Relaxed structures: Fd-3m ZnGa2O4(110) on F-43m InP(110)

1 cell of ZnGa2O4(110) on 2 of InP(110), with [1-10] along [001]; the film is strained by +0.0% and +0.0% in the plane and +0.1% along its normal. The learned potential PET-MAD placed the film on the substrate, for up to three pairs of terminations. DFT then relaxed up to 6 Å on each side of the interface, with the rest of the substrate held and the rest of the film rigid, and the same atoms of each slab alone.

The interface (28 Ga, 22 In, 56 O, 22 P and 14 Zn atoms), relaxed in r2SCAN+rVV10:
142
Lattice="0 5.886 0 -8.3241 0 0 0 0 56" pbc="T T F"
P -6.245 4.235 6.614
P -2.083 4.235 6.614
In -4.165 5.468 7.275
In -0.003 5.468 7.275
In -6.24 2.93 8.834
In -2.079 2.93 8.834
P -8.322 1.466 8.934
P -4.16 1.466 8.934
P -6.242 4.383 10.968
P -2.08 4.383 10.968
In -8.322 5.865 11.028
In -4.16 5.865 11.028
P -4.162 1.472 13.074
P 0 1.472 13.074
In -6.243 2.943 13.074
In -2.081 2.943 13.074
In -4.162 0 15.155
In 0 0 15.155
P -6.243 4.415 15.155
P -2.081 4.415 15.155
P -4.162 1.472 17.236
P 0 1.472 17.236
In -6.243 2.943 17.236
In -2.081 2.943 17.236
In -4.162 0 19.317
In 0 0 19.317
P -6.243 4.415 19.317
P -2.081 4.415 19.317
P -4.162 1.472 21.398
P 0 1.472 21.398
In -6.243 2.943 21.398
In -2.081 2.943 21.398
In -4.19 5.801 23.384
In -8.307 0.026 23.51
P -6.285 4.361 23.543
P -2.053 4.418 23.477
P -4.148 1.548 25.313
In -2.001 2.923 25.539
P -0.02 1.357 25.708
In -6.297 2.857 25.672
In -4.419 5.751 27.113
P -2.371 4.312 27.697
P -6.377 4.36 27.757
In -0.194 5.849 27.945
O -5.047 1.532 28.402
O -1.66 1.377 28.796
Ga -3.312 2.232 28.846
O -7.612 0.645 29.927
Ga -5.694 0.819 30.104
Ga -5.91 3.716 30.073
Zn -2.667 5.16 30.084
Zn -0.54 2.205 30.156
O -3.874 3.534 30.164
O -7.817 3.765 30.251
O -3.759 0.829 30.374
O -5.865 5.198 31.325
O -5.735 2.265 31.375
Ga -7.886 5.213 31.461
Ga -3.736 2.266 31.653
O -1.736 2.29 31.74
O -1.523 5.229 31.666
O -7.958 0.669 32.969
Ga -1.625 0.814 33.028
Zn -6.865 2.299 33.029
O -3.62 3.639 33.043
Ga -1.599 3.761 33.029
Zn -4.766 5.231 33.004
O -3.627 0.941 33.102
O -7.954 3.917 33.056
O -1.72 2.301 34.361
O -1.528 5.243 34.361
Ga -3.705 2.301 34.494
Ga -7.868 5.244 34.496
O -5.69 2.3 34.628
O -5.882 5.244 34.628
O -7.768 0.692 35.967
Ga -5.786 0.828 35.967
O -3.804 0.967 35.967
Zn -0.583 2.299 35.967
O -3.8 3.639 35.967
Ga -5.786 3.772 35.967
O -7.773 3.905 35.967
Zn -2.665 5.247 35.967
O -5.69 2.3 37.306
O -5.882 5.245 37.306
Ga -3.706 2.301 37.441
Ga -7.867 5.244 37.439
O -1.72 2.301 37.573
O -1.528 5.243 37.573
O -7.962 0.696 38.912
Ga -1.624 0.829 38.912
O -3.611 0.962 38.912
Zn -6.827 2.304 38.912
O -3.606 3.635 38.912
Ga -1.624 3.771 38.912
O -7.966 3.91 38.912
Zn -4.745 5.242 38.912
O -1.72 2.301 40.251
O -1.528 5.243 40.251
Ga -3.705 2.301 40.384
Ga -7.868 5.244 40.386
O -5.69 2.3 40.518
O -5.882 5.244 40.518
O -7.768 0.692 41.857
Ga -5.786 0.828 41.857
O -3.804 0.967 41.857
Zn -0.583 2.299 41.857
O -3.8 3.639 41.857
Ga -5.786 3.772 41.857
O -7.773 3.905 41.857
Zn -2.665 5.247 41.857
O -5.69 2.3 43.196
O -5.882 5.245 43.196
Ga -3.706 2.301 43.331
Ga -7.867 5.244 43.329
O -1.72 2.301 43.463
O -1.528 5.243 43.463
Zn -6.919 2.301 44.735
O -7.965 0.67 44.807
Ga -1.587 0.844 44.793
O -3.603 0.934 44.774
O -3.604 3.667 44.774
Ga -1.588 3.758 44.793
O -7.966 3.933 44.808
Zn -4.793 5.244 44.809
O -1.755 2.301 46.144
O -1.524 5.244 46.133
Ga -3.701 2.3 46.176
O -5.661 2.301 46.258
Ga -7.924 5.245 46.448
O -5.865 5.246 46.52
Zn -2.883 5.242 47.399
Ga -5.91 0.962 47.628
Ga -5.911 3.641 47.626
O -7.74 0.786 47.706
O -3.897 0.906 47.66
O -3.903 3.694 47.655
O -7.74 3.817 47.705
Zn -0.641 2.301 48.019
O -5.536 2.301 49.031
Ga -3.646 2.303 48.988
O -1.956 2.311 49.409

The strained slab of Fd-3m ZnGa2O4(110) alone (28 Ga, 56 O and 14 Zn atoms), relaxed in r2SCAN+rVV10:
98
Lattice="0 5.886 0 -8.3241 0 0 0 0 34.56" pbc="T T F"
O -1.961 2.273 6.785
O -5.541 2.272 7.157
Ga -3.65 2.272 7.206
Zn -0.658 2.272 8.184
O -7.75 0.759 8.499
O -3.9 0.883 8.537
O -3.9 3.659 8.537
O -7.75 3.784 8.499
Ga -5.919 0.934 8.563
Ga -5.919 3.609 8.563
Zn -2.893 5.214 8.798
Ga -7.928 5.215 9.748
O -5.868 5.215 9.67
O -5.667 2.272 9.933
Ga -3.707 2.271 10.017
O -1.757 2.272 10.049
O -1.531 5.215 10.062
O -7.971 0.641 11.388
Ga -1.593 0.813 11.4
O -3.609 0.908 11.42
O -3.609 3.635 11.419
Ga -1.593 3.73 11.4
O -7.971 3.903 11.387
Zn -4.796 5.214 11.382
Zn -6.919 2.272 11.453
O -1.725 2.272 12.729
O -1.533 5.214 12.729
Ga -3.71 2.272 12.862
Ga -7.872 5.215 12.864
O -5.695 2.271 12.996
O -5.887 5.215 12.996
O -7.773 0.663 14.335
Ga -5.791 0.799 14.335
O -3.809 0.938 14.335
Zn -0.588 2.269 14.335
O -3.805 3.609 14.334
Ga -5.791 3.743 14.335
O -7.777 3.876 14.335
Zn -2.67 5.217 14.335
O -5.695 2.271 15.674
O -5.887 5.215 15.674
Ga -3.71 2.272 15.809
Ga -7.872 5.215 15.807
O -1.725 2.272 15.941
O -1.533 5.214 15.941
O -7.967 0.666 17.279
Ga -1.629 0.8 17.28
O -3.615 0.933 17.28
Zn -6.832 2.274 17.28
O -3.611 3.606 17.28
Ga -1.629 3.742 17.28
O -7.971 3.881 17.28
Zn -4.75 5.212 17.28
O -1.725 2.272 18.619
O -1.533 5.214 18.619
Ga -3.71 2.272 18.752
Ga -7.872 5.215 18.754
O -5.695 2.271 18.886
O -5.887 5.215 18.886
O -7.773 0.663 20.225
Ga -5.791 0.799 20.225
O -3.809 0.938 20.225
Zn -0.588 2.269 20.225
O -3.805 3.609 20.224
Ga -5.791 3.743 20.225
O -7.777 3.876 20.225
Zn -2.67 5.217 20.225
O -5.695 2.271 21.564
O -5.887 5.215 21.564
Ga -3.71 2.272 21.699
Ga -7.872 5.215 21.697
O -1.725 2.272 21.831
O -1.533 5.214 21.831
O -3.607 0.905 23.142
Zn -6.924 2.272 23.103
O -3.609 3.637 23.142
O -7.97 0.64 23.175
Ga -1.591 0.814 23.161
Ga -1.593 3.728 23.161
O -7.971 3.904 23.176
Zn -4.798 5.214 23.177
Ga -3.706 2.271 24.543
O -1.76 2.271 24.512
O -1.529 5.215 24.501
O -5.666 2.272 24.626
Ga -7.929 5.216 24.816
O -5.87 5.217 24.888
Zn -2.888 5.212 25.767
Ga -5.915 0.933 25.996
O -3.902 0.877 26.028
Ga -5.916 3.611 25.994
O -3.907 3.665 26.022
O -7.745 0.756 26.074
O -7.745 3.788 26.073
Zn -0.645 2.271 26.387
O -5.541 2.272 27.399
Ga -3.651 2.274 27.356
O -1.96 2.282 27.777
